Relaxed structures from a DFT study of these cases:
- an O vacancy with added H and F near the interface of amorphous Al2O3 on amorphous InGaZnO4
- an O vacancy near the interface of amorphous Al2O3 on amorphous InGaZnO4

They can include metastable forms and reference structures, such as a clean host or a free molecule. Learned potentials proposed many of the starting structures, and made any amorphous part.

A periodic cell (Al52FGa20HIn20O157Zn20, charge +2), relaxed in r2SCAN:
271
Lattice="11 0 0 0 11 0 0 0 25.6374" pbc="T T T"
O 7.567 9.489 0.223
O 0.278 9.928 0.238
Ga 8.306 3.753 0.299
In 2.581 3.953 0.494
Zn 6.958 0.263 0.699
Zn 3.555 0.549 0.68
O 5.703 7.193 0.658
In 9.409 9.107 1.03
Ga 5.697 5.305 1.056
O 8.977 5.326 1.089
In 3.58 7.518 1.076
O 1.397 7.732 1.14
O 5.851 3.24 1.167
In 10.951 6.154 1.151
O 3.844 5.385 1.342
O 9.088 2.662 1.603
Zn 10.989 2.91 1.63
O 3.323 9.856 1.643
O 0.415 0.985 1.745
O 3.097 2.203 1.663
Zn 1.448 9.655 1.838
O 0.928 4.488 2.176
O 5.814 0.307 2.378
O 8.76 10.637 2.438
O 9.619 7.563 2.515
Ga 5.755 2.142 2.566
O 6.388 5.57 2.854
Zn 8.44 5.836 2.924
Ga 10.332 0.338 3.062
O 4.271 7.727 3.088
Ga 2.819 2.034 3.451
Zn 8.819 2.912 3.479
O 0.358 9.755 3.483
In 4.234 9.913 3.53
O 1.009 6.731 3.712
O 7.12 2.151 3.83
O 4.568 2.726 3.895
Zn 4.941 4.732 3.913
Ga 1.308 4.896 3.964
Ga 10.695 8.004 3.952
In 7.33 10.951 4.098
Zn 2.83 7.145 4.232
In 6.014 7.346 4.245
O 2.9 0.417 4.299
O 9.363 4.564 4.255
O 1.618 3.041 4.365
O 10.083 1.498 4.481
O 5.99 9.41 4.495
O 3.179 5.224 4.574
O 7.911 6.925 4.953
Zn 1.527 10.185 5.023
O 2.893 8.842 5.125
O 8.725 10.096 5.439
Ga 5.729 2.478 5.467
O 6.142 4.302 5.521
Zn 0.083 2.991 5.614
O 10.624 8.166 5.755
O 6.566 0.937 5.928
O 0.822 4.932 5.918
In 8.257 5.03 5.923
O 5.049 6.854 6.096
In 9.741 0.563 6.442
In 2.775 4.085 6.363
In 8.611 8.279 6.524
O 4.155 2.409 6.59
Zn 0.23 6.567 6.707
O 0.794 10.769 6.734
Zn 2.759 0.939 6.924
In 3.842 8.293 6.897
O 1.515 2.534 7.127
O 9.73 2.643 7.057
O 4.138 10.408 7.244
Zn 5.639 5.379 7.264
O 9.327 6.368 7.352
O 1.683 7.684 7.636
In 6.319 10.854 7.633
O 7.439 4.395 7.765
O 7.03 8.868 7.798
Ga 0.797 9.321 7.902
O 8.392 0.47 8.095
O 3.977 4.542 8.1
In 8.086 2.591 8.54
Ga 4.334 2.667 8.547
O 10.064 9.123 8.578
O 6.035 1.916 8.664
In 0.219 3.021 8.682
O 3.251 1.143 9.026
Zn 8.446 5.577 8.958
O 4.141 8.341 9
Ga 3.815 10.237 9.127
O 5.932 6.101 9.163
O 1.912 9.758 9.389
O 10.909 1.167 9.577
Zn 2.172 7.499 9.571
In 6.228 8.142 9.588
O 9.588 4.048 9.685
O 5.604 10.396 9.837
In 9.34 10.914 9.883
O 1.498 4.004 10.035
Ga 4.557 5.224 9.992
Ga 9.844 7.963 10.042
Zn 1.629 0.559 10.093
O 8.214 7.088 10.204
O 0.285 6.894 10.272
O 4.347 3.399 10.39
Zn 6.04 1.298 10.517
O 8.039 1.528 10.509
O 3.272 6.4 10.67
Ga 2.67 3.158 11.198
In 0.042 5.066 11.188
O 9.67 9.387 11.246
O 2.142 1.478 11.679
O 5.524 5.752 11.946
Zn 7.527 6.193 11.935
O 5.762 8.441 11.95
F 3.247 9.707 11.868
In 9.072 2.531 11.953
Ga 4.344 7.191 11.954
O 5.285 1.175 12.242
O 10.872 3.377 12.327
Zn 5.198 10.291 12.29
O 8.288 4.505 12.41
O 2.901 4.229 12.699
O 10.139 0.825 12.827
H 2.154 4.82 12.932
Ga 0.951 1.187 13.043
Ga 9.783 8.947 13.038
O 8.28 7.729 13.124
O 0.543 8.232 13.301
Zn 4.568 4.792 13.435
O 0.565 5.483 13.376
O 3.333 7.495 13.395
Ga 2.265 9.091 13.391
Ga 6.012 1.918 13.716
O 7.882 2.084 13.762
Ga 6.707 8.389 13.779
O 6.002 3.719 13.987
O 1.562 10.71 13.956
Al 0.081 3.916 14.11
Al 7.812 4.051 14.068
O 6.315 10.16 14.057
O 1.035 2.441 14.33
Al 0.643 6.853 14.44
O 9.494 9.817 14.601
In 9.382 0.923 14.87
O 9.446 3.79 14.868
O 7.471 5.572 15.013
O 3.15 9.203 15.118
O 5.779 7.599 15.229
O 4.197 5.684 15.251
Al 3.684 7.488 15.293
O 5.368 1.401 15.396
O 2.004 6.694 15.506
O 10.249 7.123 15.476
Al 2.005 10.402 15.724
Al 6.215 10.87 15.689
O 3.131 3.384 15.81
O 0.723 4.262 15.943
Al 5.861 5.712 15.87
Al 2.487 5.026 16.034
Al 8.703 6.412 16.012
Al 9.916 8.851 16.024
Al 1.46 2.504 16.075
O 7.855 0.244 16.247
O 2.291 0.986 16.323
Al 4.633 2.727 16.427
O 8.281 8.151 16.384
O 0.496 9.614 16.384
O 10.557 1.85 16.458
Al 9.777 3.508 16.688
O 5.769 4.09 16.758
O 5.565 9.688 16.801
Al 6.609 8.203 16.967
O 8.07 2.757 17.239
O 8.922 5.098 17.187
O 3.93 7.613 17.252
O 6.644 6.382 17.394
Al 7.285 4.277 17.649
O 2.748 10.122 17.67
Al 7.908 1.102 17.801
O 2.507 5.212 17.8
Al 4.206 9.253 17.841
O 4.315 1.924 17.944
O 1.556 2.588 18.038
Al 0.996 9.554 18.115
Al 2.652 1.038 18.162
Al 2.754 6.844 18.36
O 10.327 3.487 18.482
O 6.486 0.499 18.648
O 1.392 7.909 18.559
O 10.223 9.071 18.606
Al 10.91 1.772 18.66
Al 1.184 4.295 18.658
O 6.81 8.49 18.732
O 0.911 0.204 18.819
O 9.35 0.787 18.759
O 0.131 5.719 18.89
Al 9.475 5.017 19.237
Al 7.231 6.765 19.171
O 7.488 4.707 19.345
O 8.966 6.798 19.342
Al 10.712 7.41 19.297
Al 5.127 1.484 19.49
O 4.571 9.302 19.621
Al 9.488 10.28 19.679
Al 6.397 9.944 19.812
O 3.35 0.854 19.892
O 3.488 6.707 19.953
O 1.912 4.233 20.345
O 0.477 1.915 20.442
O 5.971 6.367 20.357
O 6.001 2.776 20.461
O 8.002 10.186 20.535
Al 0.997 0.194 20.725
Al 6.164 4.599 20.802
Al 4.869 7.74 20.757
O 2.069 9.736 20.836
O 5.573 0.322 20.888
O 9.798 4.679 20.959
O 0.123 7.452 21.02
Al 3.769 10.431 20.962
Al 2.974 5.461 21.085
O 10.463 10.374 21.094
Al 1.324 2.991 21.486
O 6.224 8.76 21.461
O 4.403 4.559 21.647
Al 6.61 1.637 21.83
Al 0.081 5.765 21.84
Al 1.672 8.165 21.783
O 3.632 8.258 22.002
O 1.855 6.279 22.173
Al 7.602 9.609 22.158
O 8.273 2.331 22.255
O 7.201 4.847 22.306
Al 8.876 4.178 22.398
O 1.02 0.471 22.535
O 2.716 2.446 22.5
O 0.482 3.983 22.646
O 3.878 10.919 22.771
Al 4.159 3.359 22.927
Al 10.623 10.245 22.88
O 6.997 0.097 23.023
O 9.078 9.077 23.002
O 5.62 2.38 23.137
O 9.802 5.928 23.106
Al 2.488 0.85 23.314
O 0.784 8.862 23.279
O 5.035 6.445 23.596
Al 4.156 7.917 23.636
Al 6.59 5.764 23.703
Al 9.292 7.457 23.766
Al 5.359 10.833 23.759
Al 8.713 1.716 23.876
O 10.016 0.538 24.192
O 9.331 3.536 24.204
O 7.59 7.168 24.196
Al 0.114 3.949 24.334
O 5.37 9.125 24.253
O 4.071 3.478 24.693
O 2.843 8.062 24.775
O 2.157 0.54 24.975
Al 5.724 2.643 25.024
Al 1.056 8.405 25.015
O 6.704 4.614 25.092
O 7.513 1.959 25.187
O 1.011 5.166 25.215
O 10.28 7.671 25.231
Al 6.564 8.223 25.202
O 5.209 0.811 25.252
O 0.607 2.594 25.351
Al 0.452 0.76 25.503

A periodic cell (Al52FGa20HIn20O157Zn20), relaxed in r2SCAN:
271
Lattice="11 0 0 0 11 0 0 0 25.6374" pbc="T T T"
O 7.586 9.484 0.242
Ga 8.32 3.752 0.323
O 0.282 9.909 0.255
In 2.586 3.944 0.513
Zn 6.934 0.253 0.659
Zn 3.559 0.522 0.66
O 5.729 7.205 0.757
Ga 5.707 5.306 1.094
O 8.98 5.319 1.143
In 3.578 7.502 1.112
In 9.415 9.075 1.072
O 5.842 3.222 1.186
In 10.952 6.128 1.179
O 1.381 7.708 1.176
O 3.85 5.375 1.355
O 9.1 2.65 1.617
Zn 0.003 2.882 1.646
O 3.338 9.817 1.62
O 3.092 2.181 1.65
O 0.426 0.957 1.757
Zn 1.462 9.632 1.858
O 0.94 4.463 2.205
O 5.833 0.272 2.356
O 8.808 10.591 2.483
Ga 5.784 2.103 2.57
O 9.652 7.543 2.572
O 6.39 5.537 2.894
Zn 8.452 5.815 2.995
Ga 10.377 0.298 3.099
O 4.263 7.688 3.134
Ga 2.843 2.007 3.443
Zn 8.845 2.87 3.504
O 0.406 9.722 3.527
In 4.264 9.864 3.509
O 7.146 2.09 3.831
O 1.046 6.694 3.783
O 4.592 2.67 3.902
Zn 4.96 4.683 3.963
Ga 1.327 4.848 4.004
Ga 10.743 7.978 4.008
In 7.375 10.905 4.115
O 2.929 0.361 4.206
O 9.367 4.522 4.285
Zn 2.867 7.102 4.345
In 6.025 7.309 4.294
O 1.628 2.976 4.38
O 10.089 1.455 4.506
O 6.02 9.38 4.478
O 3.19 5.159 4.609
O 7.923 6.852 4.994
Zn 1.602 10.21 5.056
O 2.935 8.832 5.18
Ga 5.747 2.418 5.489
O 6.16 4.237 5.533
O 8.738 10.022 5.477
Zn 0.129 2.896 5.675
O 10.651 8.099 5.825
O 0.837 4.848 5.945
O 6.661 0.917 5.97
In 8.275 4.945 5.979
O 5.019 6.818 6.114
In 2.786 4.018 6.421
In 9.724 0.514 6.479
O 4.175 2.336 6.603
In 8.647 8.187 6.582
O 0.753 10.727 6.718
Zn 0.259 6.473 6.772
In 3.869 8.29 6.976
Zn 2.795 0.891 7.104
O 9.727 2.607 7.073
O 1.511 2.466 7.219
Zn 5.647 5.377 7.313
O 4.177 10.39 7.334
O 9.369 6.246 7.408
O 1.715 7.603 7.632
In 6.397 10.767 7.64
O 7.012 8.729 7.737
O 7.399 4.362 7.797
Ga 0.759 9.221 7.823
O 4.008 4.505 8.085
O 8.479 0.384 8.191
Ga 4.454 2.666 8.549
In 8.03 2.497 8.556
O 6.064 1.801 8.714
O 10.104 9.016 8.666
In 0.159 3.027 8.767
Zn 8.443 5.49 9.045
O 3.353 1.168 9.136
O 4.166 8.287 9.079
O 5.952 6.103 9.215
O 1.947 9.788 9.183
Ga 3.931 10.191 9.276
Zn 2.208 7.594 9.594
O 9.364 3.775 9.706
In 6.315 8.139 9.652
O 5.844 10.304 9.691
O 10.91 1.209 9.784
Zn 1.645 0.517 9.953
O 1.581 3.914 10.007
Ga 4.648 5.253 10.15
In 9.35 10.908 10.076
Ga 9.948 7.871 10.163
O 8.284 7.037 10.251
O 4.515 3.411 10.36
O 0.415 6.82 10.353
O 7.975 1.437 10.637
Zn 6.057 1.004 10.66
O 3.188 6.364 10.76
Ga 2.864 3.076 11.086
H 1.619 8.908 11.237
F 3.681 10.099 11.224
O 9.694 9.316 11.351
O 2.173 1.444 11.649
In 1.081 5.271 11.601
In 9.039 2.834 11.735
O 5.849 8.277 11.88
O 5.403 5.677 11.981
Zn 7.498 6.327 12.029
Ga 4.346 7.219 11.995
O 5.087 1.361 12.303
O 10.952 3.442 12.341
O 8.192 4.601 12.455
O 2.725 4.176 12.555
Zn 3.548 0.385 12.736
O 10.049 0.889 12.684
Ga 0.681 1.663 12.694
Ga 1.86 8.944 12.74
Ga 9.62 8.986 13.186
O 3.272 7.818 13.335
O 8.174 7.817 13.26
Zn 4.388 4.59 13.368
O 0.338 8.257 13.534
O 0.359 5.593 13.574
O 1.997 10.616 13.619
Ga 6.053 1.918 13.725
O 7.881 2.173 13.698
Ga 6.542 8.61 13.659
O 5.944 3.745 14.061
Al 7.776 4.077 14.091
O 6.444 10.358 14.057
Al 0.068 3.954 14.189
O 0.882 2.315 14.373
Al 0.514 6.922 14.68
O 9.575 9.957 14.726
In 9.404 1.06 14.8
O 9.426 3.743 14.914
O 7.485 5.604 15.037
O 4.145 5.706 15.122
O 5.681 7.657 15.131
Al 3.659 7.527 15.156
O 5.403 1.447 15.43
Al 1.968 10.434 15.414
O 2.019 6.758 15.51
O 3.305 9.291 15.49
Al 6.351 10.959 15.683
O 3.13 3.373 15.767
Al 5.823 5.764 15.755
O 10.214 7.221 15.791
O 0.775 4.266 15.924
Al 2.515 5.054 15.999
Al 1.462 2.474 16.09
Al 8.586 6.545 16.135
O 7.944 0.395 16.269
O 2.287 0.909 16.275
Al 9.886 8.998 16.252
O 0.613 9.679 16.305
Al 4.657 2.781 16.416
O 8.182 8.309 16.371
O 10.549 1.887 16.55
Al 9.727 3.532 16.737
O 5.715 4.197 16.764
O 5.655 9.797 16.779
Al 6.535 8.255 16.989
Al 4.015 9.344 17.11
O 8.934 5.149 17.212
O 4.053 7.593 17.236
O 8.027 2.866 17.303
O 6.716 6.428 17.321
Al 7.243 4.415 17.64
Al 7.924 1.207 17.826
O 2.539 5.267 17.773
O 4.32 1.993 17.942
O 1.594 2.596 18.016
Al 1.124 9.642 18.039
O 2.874 10.217 17.985
Al 2.703 1.058 18.187
Al 2.837 6.915 18.354
O 10.196 9.138 18.384
O 10.356 3.532 18.495
O 1.417 7.965 18.466
O 6.486 0.595 18.622
Al 10.91 1.796 18.635
Al 1.223 4.329 18.637
O 6.799 8.526 18.736
O 0.883 0.229 18.816
O 9.325 0.835 18.814
O 0.164 5.755 18.866
Al 9.488 5.085 19.191
Al 7.244 6.837 19.196
Al 10.765 7.458 19.197
O 7.478 4.828 19.343
O 8.999 6.885 19.278
Al 5.137 1.587 19.505
Al 9.456 10.266 19.628
Al 6.353 10.053 19.683
O 3.378 0.985 19.947
O 4.679 9.354 19.869
O 3.469 6.756 19.976
O 1.926 4.244 20.334
O 0.477 1.93 20.431
O 5.963 6.443 20.368
O 6.009 2.889 20.461
O 7.957 10.076 20.489
Al 0.972 0.201 20.711
Al 6.164 4.692 20.825
O 5.665 0.442 20.891
O 9.771 4.759 20.924
O 0.151 7.524 20.936
Al 4.893 7.835 20.853
O 2.089 9.779 20.861
Al 3.779 10.504 20.919
Al 2.955 5.507 21.087
O 10.441 10.353 21.05
Al 1.312 3.013 21.477
O 4.387 4.628 21.689
Al 6.62 1.719 21.832
Al 0.036 5.84 21.782
Al 1.694 8.185 21.784
O 6.225 8.627 21.831
O 3.572 8.161 22.092
O 1.78 6.261 22.164
Al 7.592 9.609 22.165
O 8.291 2.374 22.258
O 7.215 4.895 22.33
Al 8.91 4.224 22.402
O 0.998 0.474 22.523
O 2.694 2.477 22.526
O 0.385 3.948 22.627
O 3.9 10.94 22.743
Al 4.147 3.397 22.942
Al 10.615 10.235 22.863
O 7.03 0.129 23.047
O 9.087 9.093 23.009
O 5.634 2.454 23.14
O 9.787 5.979 23.073
Al 2.483 0.846 23.291
O 0.776 8.857 23.284
Al 4.16 7.907 23.7
Al 5.373 10.807 23.743
Al 6.605 5.778 23.753
O 5.038 6.433 23.767
Al 9.278 7.482 23.788
Al 8.697 1.709 23.873
O 10.012 0.537 24.191
O 9.323 3.558 24.234
Al 0.116 3.914 24.335
O 7.606 7.165 24.278
O 5.308 9.149 24.387
O 4.064 3.483 24.71
O 2.82 8.029 24.817
O 2.155 0.516 24.953
Al 5.724 2.657 25.031
Al 1.047 8.389 25.029
O 6.718 4.611 25.133
O 5.204 0.825 25.221
O 7.513 1.961 25.197
O 1 5.133 25.228
O 10.281 7.656 25.25
Al 6.549 8.221 25.251
O 0.604 2.565 25.36
Al 0.452 0.735 25.503

A periodic cell (Al52FGa20HIn20O157Zn20), relaxed in r2SCAN:
271
Lattice="11 0 0 0 11 0 0 0 25.6374" pbc="T T T"
O 7.588 9.506 0.208
O 0.298 9.941 0.234
Ga 8.303 3.782 0.317
In 2.577 3.963 0.505
O 5.707 7.196 0.643
Zn 7.014 0.284 0.747
Zn 3.577 0.555 0.709
In 9.424 9.123 1.044
Ga 5.695 5.311 1.075
O 8.975 5.356 1.092
In 3.584 7.537 1.09
O 1.403 7.746 1.134
O 5.852 3.249 1.171
In 10.957 6.173 1.184
O 3.842 5.405 1.314
O 9.084 2.686 1.602
O 3.334 9.842 1.625
O 0.407 0.995 1.747
O 3.094 2.219 1.66
Zn 10.984 2.917 1.651
Zn 1.458 9.663 1.859
O 0.94 4.49 2.167
O 5.808 0.322 2.364
O 8.751 10.675 2.404
O 9.62 7.582 2.519
Ga 5.756 2.155 2.58
O 6.386 5.566 2.856
Zn 8.436 5.856 2.951
Ga 10.327 0.345 3.076
O 4.272 7.722 3.095
Ga 2.809 2.047 3.453
Zn 8.819 2.921 3.495
O 0.35 9.762 3.483
In 4.232 9.908 3.534
O 1.008 6.747 3.673
O 7.124 2.155 3.828
O 4.558 2.733 3.898
Zn 4.954 4.742 3.957
Ga 1.292 4.91 3.964
Ga 10.69 8.009 3.974
In 7.33 10.962 4.111
O 2.874 0.402 4.228
O 9.383 4.579 4.244
Zn 2.828 7.151 4.258
In 6.016 7.348 4.281
O 1.603 3.048 4.364
O 10.072 1.518 4.474
O 6.001 9.409 4.469
O 3.171 5.23 4.559
O 7.925 6.916 4.961
Zn 1.529 10.192 5.039
O 2.902 8.852 5.135
O 8.741 10.102 5.425
Ga 5.691 2.476 5.491
O 6.141 4.288 5.543
Zn 0.054 3.02 5.622
O 10.639 8.174 5.773
O 6.495 0.911 5.905
O 0.806 4.96 5.893
In 8.295 5.02 5.949
O 5.031 6.856 6.115
In 2.742 4.094 6.352
In 9.736 0.582 6.454
O 4.101 2.407 6.59
In 8.613 8.292 6.55
Zn 0.241 6.578 6.755
O 0.808 10.786 6.755
In 3.82 8.295 6.94
Zn 2.68 0.94 6.986
O 1.466 2.567 7.137
O 9.685 2.69 7.054
Zn 5.665 5.403 7.279
O 4.107 10.417 7.293
O 9.345 6.373 7.375
In 6.281 10.866 7.644
O 1.692 7.689 7.669
O 7.427 4.441 7.799
O 6.994 8.881 7.807
Ga 0.78 9.32 7.918
O 8.35 0.494 8.084
O 3.949 4.551 8.082
In 8.048 2.61 8.549
Ga 4.29 2.659 8.541
O 5.991 1.916 8.647
O 10.039 9.12 8.582
In 0.186 3.039 8.709
O 3.179 1.174 9.043
Zn 8.478 5.587 8.989
O 4.123 8.356 9.056
O 5.884 6.106 9.213
Ga 3.777 10.256 9.178
O 1.878 9.77 9.424
O 10.832 1.203 9.646
Zn 2.17 7.559 9.643
In 6.234 8.146 9.618
O 9.595 4.076 9.747
Ga 4.43 5.232 9.874
In 9.263 10.904 9.886
O 5.515 10.452 9.956
Zn 1.554 0.57 10.116
O 1.513 4.004 10.065
Ga 9.849 7.973 10.071
O 8.22 7.085 10.246
O 0.318 6.934 10.323
O 4.339 3.417 10.386
Zn 5.995 1.386 10.539
O 7.99 1.564 10.526
O 3.269 6.393 10.729
Ga 2.679 3.144 11.221
In 0.061 5.085 11.204
O 9.713 9.399 11.28
O 2.139 1.467 11.703
In 9.089 2.547 11.937
F 3.212 9.709 11.888
Zn 7.561 6.192 11.979
Ga 4.376 7.169 11.998
O 5.75 8.472 12.001
O 5.599 5.812 12.147
Zn 5.201 10.33 12.178
O 5.25 1.223 12.284
O 10.888 3.39 12.359
O 8.292 4.489 12.464
O 2.926 4.19 12.747
O 10.145 0.853 12.871
H 2.187 4.795 12.967
Ga 0.958 1.193 13.072
Ga 9.787 8.942 13.06
O 8.287 7.739 13.182
O 0.602 5.478 13.429
O 3.34 7.499 13.432
O 0.559 8.238 13.355
Ga 2.28 9.095 13.416
Zn 4.598 4.769 13.46
Ga 6.023 1.901 13.755
O 7.89 2.082 13.793
Ga 6.681 8.411 13.766
O 1.57 10.716 13.992
O 6.007 3.698 14.092
Al 0.091 3.913 14.128
Al 7.819 4.028 14.108
O 6.336 10.187 14.078
O 1.041 2.44 14.373
Al 0.669 6.855 14.474
O 9.52 9.828 14.627
In 9.39 0.933 14.889
O 9.465 3.782 14.909
O 7.492 5.551 15.067
O 3.156 9.203 15.164
O 4.201 5.683 15.298
Al 3.696 7.488 15.313
O 5.796 7.601 15.264
O 5.383 1.395 15.45
O 10.27 7.119 15.509
O 2.016 6.697 15.56
Al 2.006 10.404 15.745
Al 6.238 10.867 15.707
O 3.142 3.381 15.852
Al 5.872 5.709 15.89
O 0.732 4.257 16.003
Al 8.722 6.415 16.036
Al 9.932 8.851 16.03
Al 1.474 2.505 16.111
Al 2.508 5.028 16.068
O 7.874 0.248 16.28
O 2.296 0.982 16.361
O 8.308 8.15 16.428
O 0.505 9.613 16.425
O 10.575 1.849 16.517
Al 4.652 2.729 16.457
Al 9.81 3.521 16.715
O 5.77 4.098 16.816
O 5.584 9.694 16.828
Al 6.622 8.201 16.975
O 8.949 5.11 17.227
O 8.088 2.771 17.267
O 3.949 7.617 17.287
O 6.662 6.381 17.423
Al 7.303 4.294 17.669
O 2.761 10.127 17.718
Al 7.921 1.115 17.823
O 2.526 5.215 17.837
Al 4.222 9.258 17.858
O 4.322 1.926 17.977
O 1.575 2.591 18.075
Al 2.665 1.038 18.192
Al 1.011 9.558 18.151
Al 2.769 6.851 18.382
O 10.346 3.497 18.515
O 1.405 7.911 18.588
O 6.501 0.507 18.673
Al 10.92 1.776 18.665
Al 1.192 4.3 18.677
O 6.823 8.496 18.749
O 10.244 9.08 18.659
O 0.917 0.211 18.846
O 9.356 0.799 18.791
O 0.143 5.729 18.916
Al 7.244 6.775 19.188
Al 9.488 5.025 19.257
Al 10.723 7.418 19.326
O 7.506 4.709 19.371
O 8.977 6.806 19.378
Al 5.137 1.484 19.515
O 4.587 9.306 19.641
Al 9.5 10.294 19.709
Al 6.409 9.948 19.827
O 3.358 0.854 19.926
O 3.501 6.717 19.98
O 1.917 4.245 20.368
O 5.982 6.37 20.368
O 0.484 1.925 20.463
O 6.015 2.777 20.477
O 8.012 10.191 20.556
Al 1.008 0.208 20.748
Al 6.178 4.602 20.811
Al 4.885 7.744 20.777
O 2.068 9.741 20.847
O 5.585 0.322 20.907
O 9.813 4.683 20.98
O 0.134 7.456 21.046
Al 3.775 10.42 20.989
Al 2.987 5.467 21.103
O 10.47 10.399 21.125
Al 1.332 3.001 21.505
O 6.243 8.757 21.476
O 4.414 4.555 21.649
Al 6.623 1.637 21.848
Al 1.68 8.177 21.803
Al 0.096 5.77 21.863
O 3.647 8.294 22.01
O 1.875 6.293 22.192
Al 7.612 9.615 22.178
O 8.283 2.337 22.267
O 7.209 4.855 22.316
Al 8.882 4.189 22.414
O 2.729 2.455 22.508
O 1.041 0.481 22.555
O 0.503 4.001 22.667
O 3.89 10.93 22.79
Al 4.172 3.365 22.937
Al 10.635 10.261 22.907
O 7.004 0.102 23.035
O 9.09 9.086 23.015
O 5.631 2.387 23.145
O 9.807 5.939 23.117
Al 2.505 0.866 23.336
O 0.795 8.875 23.29
O 5.04 6.455 23.552
Al 4.167 7.928 23.644
Al 6.592 5.776 23.712
Al 9.299 7.467 23.783
Al 5.371 10.842 23.783
Al 8.727 1.737 23.894
O 10.025 0.553 24.2
O 9.336 3.552 24.206
O 7.593 7.181 24.195
O 5.382 9.131 24.259
Al 0.117 3.968 24.353
O 4.076 3.487 24.696
O 2.85 8.065 24.771
O 2.175 0.565 24.994
Al 5.728 2.646 25.039
Al 1.066 8.413 25.028
O 6.705 4.625 25.093
O 7.521 1.97 25.192
O 1.007 5.19 25.223
O 10.288 7.685 25.237
Al 6.58 8.239 25.215
O 5.217 0.824 25.26
O 0.608 2.607 25.356
Al 0.469 0.774 25.522
